Relaxed surfaces of ScTi2Si6 (Cmcm)

Miller indices refer to the conventional cell with roughly a = 10.8 Å, b = 13.8 Å, c = 3.6 Å. A slab's termination, or an adsorbate's site, needn't be the most stable one. Unless it was free, the lattice is the bulk crystal's, which may come from another functional.

A (110) slab (2 Sc, 12 Si and 4 Ti atoms), relaxed in r2SCAN:
18
Lattice="3.5873 0 0 0 8.7954 0 0 0 22.0137" pbc="T T F"
Si 0.897 1.712 7.555
Si 0.897 4.831 7.596
Sc 0.897 7.754 7.621
Si 2.69 5.991 8.534
Ti 2.69 3.284 8.844
Si 2.69 0.661 8.851
Ti 0.897 5.548 10.424
Si 0.897 8.302 10.351
Si 0.897 2.657 10.532
Si 2.69 3.999 11.482
Ti 2.69 1.108 11.589
Si 2.69 7.149 11.663
Ti 0.897 3.372 13.17
Si 0.897 5.995 13.163
Si 0.897 0.665 13.479
Si 2.69 1.825 14.418
Sc 2.69 7.697 14.393
Si 2.69 4.944 14.459

A (110) slab with Cl added as an adsorbate (1 Cl, 4 Sc, 24 Si and 8 Ti atoms), relaxed in r2SCAN with the first 18 atoms held:
37
Lattice="7.1746 0 0 0 8.7954 0 0 0 22.0137" pbc="T T F"
Si 0.897 1.712 6.305
Si 4.484 1.712 6.305
Si 0.897 4.831 6.346
Si 4.484 4.831 6.346
Sc 0.897 7.754 6.371
Sc 4.484 7.754 6.371
Si 2.69 5.991 7.284
Si 6.278 5.991 7.284
Si 2.69 0.661 7.601
Si 6.278 0.661 7.601
Ti 2.69 3.284 7.594
Ti 6.278 3.284 7.594
Si 0.897 8.302 9.101
Si 4.484 8.302 9.101
Ti 0.897 5.548 9.174
Ti 4.484 5.548 9.174
Si 0.897 2.657 9.282
Si 4.484 2.657 9.282
Si 2.693 3.994 10.213
Si 6.276 3.994 10.213
Ti 2.705 1.108 10.323
Ti 6.264 1.108 10.323
Si 2.696 7.15 10.435
Si 6.273 7.15 10.435
Ti 4.484 3.347 11.895
Ti 0.897 3.351 11.892
Si 0.897 5.966 11.879
Si 4.484 6.006 11.979
Si 0.897 0.628 12.147
Si 4.484 0.595 12.284
Si 2.683 1.805 13.122
Si 6.286 1.805 13.122
Si 2.699 4.861 13.156
Si 6.27 4.861 13.156
Sc 2.56 7.666 13.316
Sc 6.408 7.666 13.316
Cl 0.897 7.599 15.216

A (110) slab with Cl added as an adsorbate (1 Cl, 4 Sc, 24 Si and 8 Ti atoms), relaxed in r2SCAN with the first 18 atoms held:
37
Lattice="7.1746 0 0 0 8.7954 0 0 0 22.0137" pbc="T T F"
Si 0.897 1.712 6.305
Si 4.484 1.712 6.305
Si 0.897 4.831 6.346
Si 4.484 4.831 6.346
Sc 0.897 7.754 6.371
Sc 4.484 7.754 6.371
Si 2.69 5.991 7.284
Si 6.278 5.991 7.284
Si 2.69 0.661 7.601
Si 6.278 0.661 7.601
Ti 2.69 3.284 7.594
Ti 6.278 3.284 7.594
Si 0.897 8.302 9.101
Si 4.484 8.302 9.101
Ti 0.897 5.548 9.174
Ti 4.484 5.548 9.174
Si 0.897 2.657 9.282
Si 4.484 2.657 9.282
Si 2.69 3.993 10.221
Si 6.278 4 10.204
Ti 2.69 1.107 10.326
Ti 6.278 1.11 10.335
Si 2.69 7.142 10.424
Si 6.278 7.152 10.431
Ti 0.872 3.355 11.889
Ti 4.509 3.355 11.889
Si 0.888 5.986 11.932
Si 4.493 5.986 11.932
Si 0.91 0.64 12.244
Si 4.471 0.64 12.244
Si 2.69 1.869 13.119
Si 2.69 4.812 13.106
Si 6.278 1.8 13.15
Si 6.278 4.908 13.192
Sc 6.278 7.68 13.245
Sc 2.69 7.666 13.324
Cl 2.69 7.594 15.65

A (110) slab with OH added as an adsorbate (1 H, 1 O, 4 Sc, 24 Si and 8 Ti atoms), relaxed in r2SCAN with the first 18 atoms held:
38
Lattice="7.1746 0 0 0 8.7954 0 0 0 22.0137" pbc="T T F"
Si 0.897 1.712 6.305
Si 4.484 1.712 6.305
Si 0.897 4.831 6.346
Si 4.484 4.831 6.346
Sc 0.897 7.754 6.371
Sc 4.484 7.754 6.371
Si 2.69 5.991 7.284
Si 6.278 5.991 7.284
Si 2.69 0.661 7.601
Si 6.278 0.661 7.601
Ti 2.69 3.284 7.594
Ti 6.278 3.284 7.594
Si 0.897 8.302 9.101
Si 4.484 8.302 9.101
Ti 0.897 5.548 9.174
Ti 4.484 5.548 9.174
Si 0.897 2.657 9.282
Si 4.484 2.657 9.282
Si 2.695 3.995 10.216
Si 6.274 3.995 10.216
Ti 2.711 1.109 10.324
Ti 6.258 1.109 10.324
Si 2.697 7.152 10.434
Si 6.271 7.152 10.434
Si 0.897 5.95 11.834
Ti 4.484 3.347 11.903
Ti 0.897 3.353 11.889
Si 4.484 6.013 11.988
Si 0.897 0.648 12.13
Si 4.484 0.576 12.302
Si 2.687 1.808 13.126
Si 6.281 1.808 13.126
Si 2.695 4.869 13.168
Si 6.273 4.869 13.167
Sc 2.486 7.662 13.341
Sc 6.482 7.662 13.339
O 0.896 7.531 14.725
H 0.895 6.727 15.257

A (110) slab with OH added as an adsorbate (1 H, 1 O, 4 Sc, 24 Si and 8 Ti atoms), relaxed in r2SCAN with the first 18 atoms held:
38
Lattice="7.1746 0 0 0 8.7954 0 0 0 22.0137" pbc="T T F"
Si 0.897 1.712 6.305
Si 4.484 1.712 6.305
Si 0.897 4.831 6.346
Si 4.484 4.831 6.346
Sc 0.897 7.754 6.371
Sc 4.484 7.754 6.371
Si 2.69 5.991 7.284
Si 6.278 5.991 7.284
Si 2.69 0.661 7.601
Si 6.278 0.661 7.601
Ti 2.69 3.284 7.594
Ti 6.278 3.284 7.594
Si 0.897 8.302 9.101
Si 4.484 8.302 9.101
Ti 0.897 5.548 9.174
Ti 4.484 5.548 9.174
Si 0.897 2.657 9.282
Si 4.484 2.657 9.282
Si 2.688 3.971 10.214
Si 6.277 3.989 10.197
Ti 6.276 1.093 10.331
Ti 2.692 1.101 10.35
Si 2.687 7.165 10.393
Si 6.28 7.172 10.393
Si 4.52 6.023 11.821
Ti 0.859 3.377 11.911
Ti 4.512 3.389 11.911
Si 0.861 6.003 11.881
Si 0.91 0.669 12.243
Si 4.469 0.683 12.257
Si 2.697 4.855 13.005
Sc 6.277 7.703 13.125
Si 6.283 1.824 13.167
Si 2.68 1.855 13.21
Si 6.241 4.952 13.24
Sc 2.697 7.656 13.156
O 2.752 5.844 14.477
H 3.545 5.633 14.991

A (110) slab (4 Sc, 24 Si and 8 Ti atoms), relaxed in HSE06+D4 with the first 18 atoms held:
36
Lattice="7.1746 0 0 0 8.7954 0 0 0 22.0137" pbc="T T F"
Si 0.897 1.712 6.305
Si 4.484 1.712 6.305
Si 0.897 4.831 6.346
Si 4.484 4.831 6.346
Sc 0.897 7.754 6.371
Sc 4.484 7.754 6.371
Si 2.69 5.991 7.284
Si 6.278 5.991 7.284
Si 2.69 0.661 7.601
Si 6.278 0.661 7.601
Ti 2.69 3.284 7.594
Ti 6.278 3.284 7.594
Si 0.897 8.302 9.101
Si 4.484 8.302 9.101
Ti 0.897 5.548 9.174
Ti 4.484 5.548 9.174
Si 0.897 2.657 9.282
Si 4.484 2.657 9.282
Si 2.69 4.024 10.219
Si 6.278 4.024 10.219
Ti 2.69 1.1 10.293
Ti 6.278 1.1 10.293
Si 2.69 7.137 10.376
Si 6.278 7.137 10.376
Ti 0.897 3.389 11.882
Ti 4.484 3.389 11.882
Si 0.897 5.995 11.868
Si 4.484 5.995 11.868
Si 0.897 0.66 12.139
Si 4.484 0.66 12.139
Si 2.69 1.834 13.075
Si 6.278 1.834 13.075
Sc 2.69 7.707 13.088
Sc 6.278 7.707 13.088
Si 2.69 4.951 13.161
Si 6.278 4.951 13.161

A (110) slab with Cl added as an adsorbate (1 Cl, 4 Sc, 24 Si and 8 Ti atoms), relaxed in HSE06+D4 with the first 18 atoms held:
37
Lattice="7.1746 0 0 0 8.7954 0 0 0 22.0137" pbc="T T F"
Si 0.897 1.712 6.305
Si 4.484 1.712 6.305
Si 0.897 4.831 6.346
Si 4.484 4.831 6.346
Sc 0.897 7.754 6.371
Sc 4.484 7.754 6.371
Si 2.69 5.991 7.284
Si 6.278 5.991 7.284
Si 2.69 0.661 7.601
Si 6.278 0.661 7.601
Ti 2.69 3.284 7.594
Ti 6.278 3.284 7.594
Si 0.897 8.302 9.101
Si 4.484 8.302 9.101
Ti 0.897 5.548 9.174
Ti 4.484 5.548 9.174
Si 0.897 2.657 9.282
Si 4.484 2.657 9.282
Si 2.694 4.02 10.206
Si 6.275 4.02 10.206
Ti 2.705 1.106 10.29
Ti 6.264 1.106 10.29
Si 2.698 7.136 10.407
Si 6.271 7.136 10.407
Si 0.897 5.962 11.834
Ti 0.897 3.36 11.854
Ti 4.484 3.353 11.854
Si 4.484 6.001 11.935
Si 0.897 0.624 12.067
Si 4.484 0.599 12.203
Si 2.681 1.803 13.063
Si 6.287 1.803 13.063
Si 2.7 4.845 13.101
Si 6.268 4.845 13.101
Sc 2.563 7.669 13.246
Sc 6.406 7.669 13.246
Cl 0.897 7.584 15.122

A (110) slab with OH added as an adsorbate (1 H, 1 O, 4 Sc, 24 Si and 8 Ti atoms), relaxed in HSE06+D4 with the first 18 atoms held:
38
Lattice="7.1746 0 0 0 8.7954 0 0 0 22.0137" pbc="T T F"
Si 0.897 1.712 6.305
Si 4.484 1.712 6.305
Si 0.897 4.831 6.346
Si 4.484 4.831 6.346
Sc 0.897 7.754 6.371
Sc 4.484 7.754 6.371
Si 2.69 5.991 7.284
Si 6.278 5.991 7.284
Si 2.69 0.661 7.601
Si 6.278 0.661 7.601
Ti 2.69 3.284 7.594
Ti 6.278 3.284 7.594
Si 0.897 8.302 9.101
Si 4.484 8.302 9.101
Ti 0.897 5.548 9.174
Ti 4.484 5.548 9.174
Si 0.897 2.657 9.282
Si 4.484 2.657 9.282
Si 2.696 4.02 10.204
Si 6.273 4.02 10.204
Ti 2.711 1.107 10.291
Ti 6.257 1.107 10.291
Si 2.7 7.142 10.409
Si 6.269 7.142 10.409
Si 0.897 5.945 11.795
Ti 0.897 3.364 11.851
Ti 4.484 3.357 11.86
Si 0.897 0.644 12.049
Si 4.484 6.013 11.952
Si 4.484 0.579 12.215
Si 2.689 1.806 13.068
Si 6.279 1.806 13.068
Si 2.698 4.851 13.121
Si 6.271 4.851 13.121
Sc 2.48 7.665 13.276
Sc 6.489 7.665 13.276
O 0.897 7.531 14.648
H 0.898 6.736 15.189
